Relaxed structures: Fm-3m ScS(100) on Pm-3n Nb3Au(100)

2 cells of ScS(100) on 1 of Nb3Au(100), with [010] along [010]; the film is strained by +0.0% and +0.0% in the plane and +0.2% along its normal. The learned potential PET-MAD placed the film on the substrate, for up to three pairs of terminations. DFT then relaxed up to 6 Å on each side of the interface, with the rest of the substrate held and the rest of the film rigid, and the same atoms of each slab alone.

The interface (5 Au, 15 Nb, 10 S and 10 Sc atoms), relaxed in r2SCAN+rVV10:
40
Lattice="5.2034 0 0 0 5.2034 0 0 0 38.4" pbc="T T F"
Au 2.603 2.583 7.215
Nb 1.238 5.186 7.331
Nb 3.96 5.188 7.337
Nb 0.001 2.594 8.354
Nb 2.601 1.298 9.767
Nb 2.598 3.907 9.76
Au 0.001 5.194 9.836
Nb 5.201 2.594 11.016
Nb 1.301 0 12.368
Nb 3.902 0 12.368
Au 2.602 2.602 12.368
Nb 5.203 2.606 13.617
Au 0.002 0.004 14.948
Nb 2.604 1.292 15.003
Nb 2.604 3.917 15.002
Nb 0.002 2.606 16.141
Nb 1.257 0.002 17.587
Nb 3.949 0.001 17.586
Au 2.604 2.604 17.618
Nb 0.003 2.602 18.669
Sc 2.603 2.602 20.532
Sc 0.002 0.001 20.679
S 2.604 0 20.939
S 0.001 2.602 21.073
S 0.002 0 23.465
Sc 2.604 0 23.499
Sc 0.002 2.602 23.548
S 2.604 2.602 23.465
Sc 0.002 0 26.117
S 2.604 0 26.117
S 0.002 2.602 26.117
Sc 2.604 2.602 26.117
Sc 0.001 2.596 28.743
S 2.601 2.596 28.66
Sc 2.603 5.198 28.743
S 5.203 5.198 28.66
Sc 2.6 2.599 31.121
Sc 5.202 5.2 31.121
S 5.202 2.598 31.428
S 2.6 5.2 31.428

The strained slab of Fm-3m ScS(100) alone (10 S and 10 Sc atoms), relaxed in r2SCAN+rVV10:
20
Lattice="5.2034 0 0 0 5.2034 0 0 0 24" pbc="T T F"
S 5.183 2.578 6.643
S 2.581 5.18 6.643
Sc 2.581 2.578 6.992
Sc 5.183 5.18 6.992
Sc 5.184 2.578 9.337
Sc 2.582 5.179 9.337
S 2.582 2.578 9.463
S 5.184 5.179 9.463
Sc 2.583 2.581 12.005
S 5.185 2.581 12.005
S 2.583 5.183 12.005
Sc 5.185 5.183 12.005
S 2.58 2.575 14.548
S 5.182 5.177 14.548
Sc 5.183 2.575 14.63
Sc 2.582 5.177 14.63
Sc 2.58 2.578 17.009
Sc 5.181 5.179 17.009
S 5.181 2.577 17.316
S 2.58 5.179 17.316

The interface (5 Au, 15 Nb, 10 S and 10 Sc atoms), relaxed in r2SCAN+rVV10:
40
Lattice="5.2034 0 0 0 5.2034 0 0 0 38.4" pbc="T T F"
Nb 5.193 2.581 6.886
Au 0.007 5.185 7.923
Nb 2.603 1.326 8.107
Nb 2.607 3.86 8.101
Nb 0.004 2.588 9.31
Nb 1.302 5.195 10.592
Nb 3.904 5.197 10.589
Au 2.605 2.594 10.655
Nb 0 2.602 11.925
Au 0 0 13.225
Nb 2.602 1.301 13.225
Nb 2.602 3.902 13.225
Nb 0.006 2.601 14.515
Nb 1.311 0.001 15.836
Nb 3.907 0.001 15.843
Au 2.608 2.603 15.766
Nb 0.007 2.603 17.175
Nb 2.614 1.309 18.299
Nb 2.614 3.896 18.3
Au 0.013 0.001 18.409
Sc 0.015 2.604 20.164
S 2.617 2.603 20.753
Sc 2.618 0.002 21.064
S 0.017 0.002 21.228
Sc 2.619 2.604 23.523
S 2.619 0.003 23.644
S 0.017 2.604 23.603
Sc 0.017 0.003 23.703
S 0.017 0.003 26.25
Sc 2.619 0.003 26.25
Sc 0.017 2.604 26.25
S 2.619 2.604 26.25
S 0.015 2.598 28.793
S 2.616 5.2 28.793
Sc 2.618 2.599 28.876
Sc 0.016 5.201 28.876
Sc 0.014 2.601 31.254
Sc 2.615 5.203 31.254
S 2.616 2.6 31.561
S 0.014 5.202 31.561
